Relaxed structures: P42/mnm TiO2(110) on P63/mmc BN(0001)

3 cells of TiO2(110) on 11 of BN(0001), with [1-10] along [5-4-10]; the film is strained by +4.5% and −0.8% in the plane and −0.4% along its normal. The learned potential PET-MAD placed the film on the substrate, for up to three pairs of terminations. DFT then relaxed up to 6 Å on each side of the interface, with the rest of the substrate held and the rest of the film rigid, and the same atoms of each slab alone.

The strained slab of P42/mnm TiO2(110) alone (72 O and 36 Ti atoms), relaxed in r2SCAN+rVV10:
108
Lattice="-1.2511 6.5011 0 -8.758 -2.1671 0 0 0 32" pbc="T T F"
O -7.879 4.503 6.713
O -4.96 5.226 6.713
O -2.04 5.948 6.713
O -8.463 -0.319 7.798
O -5.543 0.404 7.798
O -2.624 1.126 7.798
O -8.965 2.097 7.804
O -6.046 2.82 7.804
O -3.126 3.542 7.804
Ti -9.348 4.169 7.753
Ti -6.429 4.89 7.753
Ti -3.509 5.61 7.753
Ti -7.241 1.276 8.098
Ti -4.322 1.994 8.098
Ti -1.403 2.718 8.098
O -7.874 4.504 9.221
O -4.954 5.226 9.221
O -2.035 5.948 9.221
O -7.243 1.251 9.9
O -4.323 1.973 9.9
O -1.404 2.696 9.9
Ti -7.922 4.343 11.063
Ti -5.003 5.066 11.063
Ti -2.083 5.788 11.063
O -8.32 -1.051 11.171
O -5.401 -0.329 11.171
O -2.481 0.393 11.171
Ti -8.672 0.726 11.246
Ti -5.753 1.448 11.246
Ti -2.834 2.171 11.246
O -9.068 2.865 11.155
O -6.149 3.587 11.154
O -3.23 4.309 11.154
O -7.246 1.255 12.41
O -4.327 1.977 12.41
O -1.407 2.699 12.41
O -7.871 4.504 13.128
O -4.952 5.227 13.128
O -2.033 5.949 13.128
O -8.441 -0.369 14.385
O -5.522 0.353 14.385
O -2.603 1.075 14.385
Ti -7.246 1.255 14.385
Ti -4.327 1.977 14.385
O -8.969 2.155 14.384
Ti -1.407 2.699 14.385
O -6.049 2.878 14.384
O -3.13 3.6 14.384
Ti -9.332 4.143 14.385
Ti -6.412 4.866 14.385
Ti -3.493 5.588 14.385
O -7.871 4.505 15.642
O -4.952 5.228 15.642
O -2.033 5.95 15.642
O -7.246 1.254 16.359
O -4.327 1.976 16.359
O -1.407 2.699 16.359
O -8.343 -1.095 17.615
O -5.424 -0.373 17.615
O -2.504 0.349 17.615
Ti -8.706 0.893 17.616
Ti -5.787 1.615 17.616
Ti -2.867 2.338 17.616
O -9.067 2.881 17.617
O -6.147 3.604 17.617
O -3.228 4.326 17.617
Ti -7.872 4.505 17.616
Ti -4.952 5.228 17.616
Ti -2.033 5.95 17.616
O -7.246 1.255 18.873
O -4.327 1.977 18.873
O -1.407 2.699 18.873
O -7.871 4.504 19.591
O -4.952 5.227 19.591
O -2.033 5.949 19.591
Ti -9.368 4.322 20.746
Ti -6.448 5.044 20.746
Ti -3.529 5.767 20.746
O -8.467 -0.412 20.83
O -5.548 0.311 20.83
O -2.628 1.033 20.83
Ti -7.202 1.42 20.942
Ti -4.283 2.142 20.942
O -8.971 2.173 20.856
O -6.051 2.896 20.856
Ti -1.363 2.865 20.942
O -3.132 3.618 20.856
O -7.877 4.519 22.093
O -4.958 5.241 22.093
O -2.039 5.964 22.093
O -7.234 1.245 22.784
O -4.315 1.967 22.784
O -1.396 2.689 22.784
Ti -7.876 4.495 23.89
Ti -4.957 5.217 23.89
Ti -2.037 5.94 23.89
O -8.326 -1.162 24.201
O -5.407 -0.44 24.201
O -2.487 0.282 24.201
O -9.073 2.923 24.186
O -6.153 3.645 24.186
O -3.234 4.367 24.186
Ti -8.706 0.888 24.251
Ti -5.787 1.61 24.251
Ti -2.867 2.332 24.251
O -7.241 1.248 25.291
O -4.321 1.97 25.291
O -1.402 2.693 25.291
